Relaxed point defects in Li2HgGeO4 (Pmn21)

Each is one defect in a periodic cell, named by the atoms that it adds and removes. Nearby atoms may have rearranged, and its site needn't be the most stable one. Unless it was free, the lattice is the bulk crystal's, which may come from another functional.

One interstitial H atom (Ge8HHg8Li16O32, charge -1), loosely relaxed in r2SCAN:
65
Lattice="6.7178 5.4192 -5.2069 6.7178 -5.4192 -5.2069 -6.7178 5.4192 -5.2069" pbc="T T T"
O 6.745 4.198 -13.907
Li 5.059 3.668 -13.084
Li 8.47 3.686 -13.046
Ge 3.38 6.413 -13.004
O 10.088 1.124 -11.252
O 3.417 1.383 -11.33
O 1.235 8.764 -11.331
O 5.341 3.605 -11.16
O 3.372 6.539 -11.24
O 1.397 3.548 -11.101
O 8.116 3.571 -11.115
O 6.702 0.776 -10.795
Li 8.431 1.781 -10.476
Hg 3.368 4.255 -10.479
Li 1.703 7.158 -10.455
Li 1.743 1.718 -10.445
Li 5.055 1.806 -10.448
Ge 0.002 4.372 -10.366
Ge 6.733 4.431 -10.431
H 2.18 -0.398 -9.686
O 6.705 4.298 -8.666
O 6.699 -1.097 -8.619
O 8.732 1.834 -8.567
O 0.015 4.273 -8.596
O -1.927 7.309 -8.581
O -1.926 1.824 -8.49
O 2.012 1.85 -8.49
O 4.78 1.842 -8.503
O 1.992 7.279 -8.522
O 10.076 -0.746 -8.181
O 3.356 4.689 -8.214
Hg 0.054 1.013 -7.927
Li -1.685 3.668 -7.862
Li 5.036 3.686 -7.863
Li 8.42 3.673 -7.916
Hg 0.016 6.562 -7.862
Li 5.075 -1.762 -7.754
Li 8.372 -1.738 -7.83
Hg 6.773 1.221 -7.779
Li 1.68 3.664 -7.83
Ge 3.381 6.424 -7.808
Ge 3.4 1.073 -7.673
O 3.456 -0.696 -7.649
O 3.349 1.441 -5.942
O -1.455 3.622 -5.896
O 1.323 3.619 -5.917
O 5.266 3.628 -5.944
O 5.356 -1.938 -5.837
O 6.768 -4.745 -5.587
O 6.698 0.69 -5.555
O 0.002 0.752 -5.625
Hg 3.39 -0.938 -5.262
Li -1.683 1.757 -5.254
Ge 6.768 4.322 -5.278
Li 5.037 -3.713 -5.223
Li 1.613 1.825 -5.244
Li 5.084 1.822 -5.249
Hg 3.319 4.256 -5.243
Hg -3.265 4.391 -5.156
Ge -0.042 4.467 -5.172
O 1.943 1.898 -3.35
O -1.936 1.849 -3.313
O 3.372 -0.651 -3.024
Hg 0.022 1.098 -2.602
Ge 3.375 1.104 -2.64

One interstitial H atom (Ge20HHg20Li40O80, charge +1), relaxed in r2SCAN:
161
Lattice="13.4357 0 0 6.7178 -5.4192 -10.4139 6.7178 10.8383 -5.2069" pbc="T T T"
O 13.438 4.27 -13.842
O 20.153 4.266 -13.844
O 11.47 1.844 -13.728
O 15.398 1.848 -13.721
O 18.192 1.847 -13.722
O 22.12 1.843 -13.729
O 23.513 4.689 -13.388
O 16.796 4.689 -13.346
Ge 16.797 6.432 -13.167
Hg 13.431 1.098 -13.064
Hg 20.159 1.098 -13.064
Li 11.756 3.655 -13.058
Li 15.103 3.652 -13.051
Li 18.487 3.65 -13.051
Li 21.835 3.653 -13.058
Hg 13.409 6.507 -13.072
Hg 20.182 6.499 -13.072
Ge 16.795 1.012 -13.002
Ge 23.513 1.002 -13.009
Ge 23.513 6.431 -13.009
O 16.8 6.75 -11.34
O 10.078 1.151 -11.244
O 16.795 1.178 -11.236
O 23.514 6.575 -11.245
O 12.038 -1.842 -11.123
O 14.832 -1.839 -11.122
O 18.758 -1.838 -11.122
O 21.553 -1.841 -11.123
O 12.046 3.572 -11.128
O 14.831 3.576 -11.114
O 18.761 3.574 -11.114
O 21.547 3.569 -11.128
O 13.422 0.732 -10.794
O 20.168 0.731 -10.794
O 13.428 6.144 -10.805
O 20.17 6.139 -10.805
Li 8.385 -3.657 -10.492
Li 11.77 -3.658 -10.492
Hg 10.077 -1.098 -10.463
Hg 16.795 -1.11 -10.452
Li 15.088 1.728 -10.459
Li 18.502 1.726 -10.459
Li 11.751 1.76 -10.464
Li 21.84 1.758 -10.464
Hg 10.078 4.322 -10.451
Li 11.75 7.181 -10.455
Li 21.843 7.18 -10.455
Li 15.114 -3.649 -10.449
Li 18.476 -3.649 -10.449
Ge 13.433 -1.006 -10.403
Ge 20.158 -1.006 -10.402
Hg 16.796 4.034 -10.384
Ge 13.425 4.412 -10.392
Ge 20.168 4.408 -10.391
Li 14.982 7.18 -10.39
Li 18.628 7.174 -10.377
O 8.663 -3.553 -8.56
O 11.496 -3.554 -8.56
O 6.715 -1.148 -8.637
O 13.439 -1.146 -8.638
O 13.44 4.27 -8.633
O 20.152 4.268 -8.632
O 15.406 -3.56 -8.523
O 18.184 -3.56 -8.523
O 8.676 1.86 -8.535
O 11.478 1.861 -8.535
O 15.403 1.855 -8.533
O 18.187 1.854 -8.533
O 15.399 7.24 -8.524
O 18.197 7.238 -8.521
O 8.68 7.265 -8.525
O 11.476 7.265 -8.525
O 10.079 -0.721 -8.17
O 16.794 -0.732 -8.184
O 10.077 4.688 -8.191
O 16.795 4.664 -8.199
Li 8.385 -1.732 -7.853
Li 11.771 -1.733 -7.854
Hg 6.716 1.106 -7.855
Hg 13.439 1.106 -7.856
Li 8.385 9.077 -7.854
Li 11.768 9.077 -7.855
Li 15.112 -1.753 -7.847
Li 18.476 -1.752 -7.847
Ge 10.078 1.028 -7.83
Ge 16.795 1.009 -7.806
Li 8.397 3.666 -7.843
Li 11.759 3.667 -7.845
Li 15.103 3.654 -7.828
Li 18.487 3.653 -7.827
Ge 10.078 6.43 -7.804
Ge 16.796 6.405 -7.807
Hg 13.423 6.521 -7.818
Hg 20.173 6.519 -7.812
Li 15.117 9.061 -7.84
Li 18.473 9.06 -7.839
H 10.12 -3.114 -6.073
O 10.076 1.231 -6.061
O 16.794 1.146 -6.041
O 16.795 6.547 -6.046
O 10.077 6.583 -6.04
O 11.985 -1.856 -5.898
O 14.808 -1.852 -5.919
O 5.34 -1.849 -5.918
O 8.162 -1.85 -5.901
O 8.114 3.593 -5.915
O 12.04 3.592 -5.916
O 14.83 3.565 -5.906
O 18.759 3.567 -5.905
O 8.106 8.989 -5.912
O 12.048 8.988 -5.914
O 14.835 8.983 -5.913
O 18.756 8.985 -5.911
O 6.738 0.725 -5.589
O 13.412 0.722 -5.59
O 6.709 6.155 -5.566
O 13.446 6.155 -5.57
Hg 16.791 -1.116 -5.26
Hg 10.077 9.678 -5.307
Ge 6.74 -1.015 -5.202
Ge 13.408 -1.018 -5.202
Hg 10.071 -0.871 -5.178
Li 5.041 1.747 -5.243
Li 15.11 1.745 -5.243
Li 8.391 1.793 -5.241
Li 11.761 1.792 -5.241
Hg 10.077 4.326 -5.245
Hg 16.794 4.288 -5.232
Ge 6.714 4.412 -5.185
Ge 13.44 4.412 -5.187
Li 8.397 7.173 -5.239
Li 11.757 7.172 -5.24
Li 15.13 7.172 -5.243
Li 18.46 7.173 -5.243
Hg 16.795 9.733 -5.235
Ge 6.709 9.832 -5.194
Ge 13.445 9.829 -5.197
O 6.734 -1.163 -3.438
O 13.419 -1.165 -3.438
O 6.718 4.262 -3.423
O 13.437 4.262 -3.425
O 4.755 1.833 -3.308
O 8.685 1.844 -3.307
O 11.469 1.844 -3.308
O 15.399 1.833 -3.308
O 3.359 -0.746 -2.987
O 10.077 4.69 -2.969
O 16.795 4.68 -2.974
O 10.078 -0.726 -2.937
Hg 6.721 1.098 -2.652
Hg 13.433 1.096 -2.653
Ge 3.359 0.993 -2.593
Ge 10.077 1.028 -2.56
Li 5.04 3.653 -2.641
Li 8.395 3.661 -2.639
Li 11.759 3.661 -2.639
Li 15.115 3.653 -2.641
O 3.36 1.126 -0.82
O 10.077 1.166 -0.801
O 6.727 0.729 -0.377
O 13.427 0.731 -0.379
